Relaxed surfaces of AsGa2Sb (R3m)

Miller indices refer to the conventional cell with roughly a = 4.2 Å, c = 20.3 Å. A slab's termination, or an adsorbate's site, needn't be the most stable one. Unless it was free, the lattice is the bulk crystal's, which may come from another functional.

A (11-20) slab (7 As, 14 Ga and 7 Sb atoms), relaxed in r2SCAN+rVV10:
28
Lattice="7.212 0 0 -2.3988 6.7931 0 0 0 26.758" pbc="T T F"
Sb 2.346 3.496 6.689
As 7.124 0.025 7.115
Ga 2.065 1.043 7.518
Ga 4.593 4.448 7.728
Ga 1.225 4.134 9.025
Sb 1.295 6.739 9.188
Ga 6.182 0.829 9.256
As -1.098 3.336 9.307
Sb 2.467 3.368 11.231
Ga 2.372 0.768 11.29
As -2.333 6.751 11.332
Ga 4.975 4.241 11.352
Ga 6.176 0.837 13.379
As -1.112 3.346 13.379
Ga 1.199 4.167 13.379
Sb 1.285 6.761 13.379
Ga 4.975 4.241 15.406
As -2.333 6.751 15.426
Ga 2.372 0.768 15.468
Sb 2.467 3.368 15.527
Ga 6.182 0.829 17.502
As -1.098 3.336 17.451
Sb 1.295 6.739 17.57
Ga 1.225 4.134 17.733
Ga 4.593 4.448 19.03
Ga 2.065 1.043 19.24
As 7.124 0.025 19.643
Sb 2.346 3.496 20.069

A (01-18) slab (7 As, 14 Ga and 7 Sb atoms), relaxed in r2SCAN+rVV10 with the first 12 atoms held:
28
Lattice="4.1593 0 0 0 11.7692 0 0 0 26.9299" pbc="T T F"
Ga 0 7.308 11.303
As 2.08 2.955 11.389
Sb 2.08 8.841 11.39
Ga 0 1.538 11.464
Ga 2.08 4.368 13.384
As 0 0.016 13.47
Sb 0 5.901 13.471
Ga 2.08 10.367 13.546
Ga 0 1.428 15.465
Sb 2.08 2.961 15.552
Ga 0 7.427 15.627
As 2.08 8.845 15.551
Sb 2.08 3.39 6.852
As 2.08 8.762 7.145
Ga 0 2.026 7.572
Ga 0 7.641 7.847
Ga 2.08 10.221 9.139
Sb 0 0.041 9.246
Ga 2.08 4.388 9.336
As 0 5.774 9.403
As 0 5.903 17.576
Ga 2.08 4.523 17.691
Ga 2.08 10.126 17.692
Sb 0 11.72 17.651
Ga 0 2.088 19.186
Ga 0 7.612 19.27
As 2.08 3.269 19.813
Sb 2.08 8.907 20.081

A (10-11) slab (8 As, 16 Ga and 8 Sb atoms), relaxed in r2SCAN+rVV10 with the first 12 atoms held:
32
Lattice="7.212 0 0 2.3988 7.9653 0 0 0 27.1202" pbc="T T F"
As 1.209 1.808 11.112
As 2.409 5.79 11.112
Ga 1.295 3.954 12.426
Ga 2.494 7.937 12.426
Sb 4.816 0.721 12.886
Sb 6.016 4.704 12.886
Ga 4.714 2.924 14.234
Ga 5.913 6.907 14.234
As 2.409 3.618 14.66
As 3.608 7.601 14.66
Ga 1.295 1.782 15.974
Ga 2.494 5.765 15.974
As 7.037 0.035 7.48
As 8.218 4.038 7.492
Ga 2.178 0.195 7.608
Ga 2.86 2.578 7.569
Ga 8.653 6.082 8.82
Ga 7.294 2.125 8.857
Sb 4.812 2.933 9.261
Sb 6.094 6.842 9.265
Ga 3.528 1.112 10.645
Ga 4.699 5.13 10.635
Sb 7.218 6.55 16.446
Sb 6.007 2.506 16.58
Ga 4.807 0.654 18.029
Ga 6.181 4.725 17.952
As 3.771 5.391 18.108
As 2.387 1.448 18.235
Ga 2.124 3.814 19.029
Ga 3.228 7.609 19.02
Sb 7.381 4.935 20.343
Sb 8.204 7.728 20.361

A (11-26) slab (7 As, 14 Ga and 7 Sb atoms), relaxed in r2SCAN+rVV10 with the first 12 atoms held:
28
Lattice="7.2042 0 0 2.4014 7.9716 0 0 0 25.424" pbc="T T F"
Ga 2.401 7.896 10.688
Ga 8.405 4.079 10.792
Sb 4.803 0.741 11.187
As 6.003 4.725 11.187
Ga 6.003 6.811 12.462
Ga 4.803 2.994 12.566
As 2.401 3.64 12.961
Sb 3.602 7.627 12.962
Ga 2.401 5.726 14.237
Ga 1.201 1.909 14.34
As 6.003 2.555 14.735
Sb 7.204 6.542 14.736
Sb 4.513 3.021 7.255
As 5.871 6.836 7.541
Ga 6.46 1.406 7.675
Ga 8.217 6.962 7.937
Ga 3.606 1.003 8.78
Ga 4.919 5.059 8.932
Sb 1.2 1.855 9.374
As 2.485 5.745 9.493
Ga 4.99 0.832 16.112
Ga 6.115 4.548 16.161
As 2.561 1.48 16.431
Sb 3.586 5.424 16.627
Ga 3.271 7.953 17.311
Ga 1.939 3.567 17.483
As 6.135 0.952 18.324
Sb 6.812 3.55 18.582

A (11-23) slab (14 As, 28 Ga and 14 Sb atoms), relaxed in r2SCAN+rVV10 with the first 20 atoms held:
56
Lattice="7.2042 0 0 -2.4014 14.2227 0 0 0 28.4227" pbc="T T F"
Ga 0 0.085 12.054
Ga -1.201 7.196 12.054
Sb 1.201 6.281 12.334
Sb 0 13.393 12.334
Ga 1.201 3.755 13.106
Ga 0 10.866 13.106
As 3.602 3.031 13.328
As 2.401 10.142 13.328
Ga 3.602 0.693 14.043
Ga 2.401 7.804 14.043
Sb 4.803 6.889 14.322
Sb 3.602 14.001 14.322
Ga 4.803 4.363 15.095
Ga 3.602 11.475 15.095
As 0 3.639 15.316
As -1.201 10.751 15.316
Ga 0 1.301 16.031
Ga -1.201 8.412 16.031
Sb 2.401 0.386 16.311
Sb 1.201 7.498 16.311
As 0.223 1.239 7.328
Sb 1.491 5.096 7.929
Sb 0.21 12.114 7.937
Ga 5.483 2.42 8.077
Ga 6.192 4.776 8.39
Ga -2.006 13.351 8.431
Ga 1.314 2.671 9.081
As 2.492 8.988 9.264
As 3.615 1.782 9.512
Ga 0.357 10.077 9.587
Ga 2.222 6.646 9.93
Ga 1.148 13.59 9.956
Sb 4.718 5.74 10.309
Sb 3.589 12.728 10.35
Ga 3.552 10.194 11.112
Ga 4.832 3.212 11.193
As 0.044 2.449 11.339
As -1.236 9.554 11.406
Ga -0.017 12.071 16.992
Ga 1.166 4.966 17.07
As 2.348 11.291 17.184
As 3.561 4.18 17.269
Ga 3.53 1.877 18.172
Ga 2.286 9.043 18.17
Sb 5.961 0.939 18.349
Sb 4.797 8.088 18.407
Ga 5.212 5.47 18.515
Ga 3.382 12.591 18.97
As -1.389 11.961 19.115
As 0.187 4.902 19.365
Ga 0.372 2.492 19.625
Ga -0.767 9.694 19.66
Ga 0.24 13.314 20.307
Sb 2.612 1.701 20.682
Sb 1.558 9.457 20.731
As 2.173 12.05 21.055
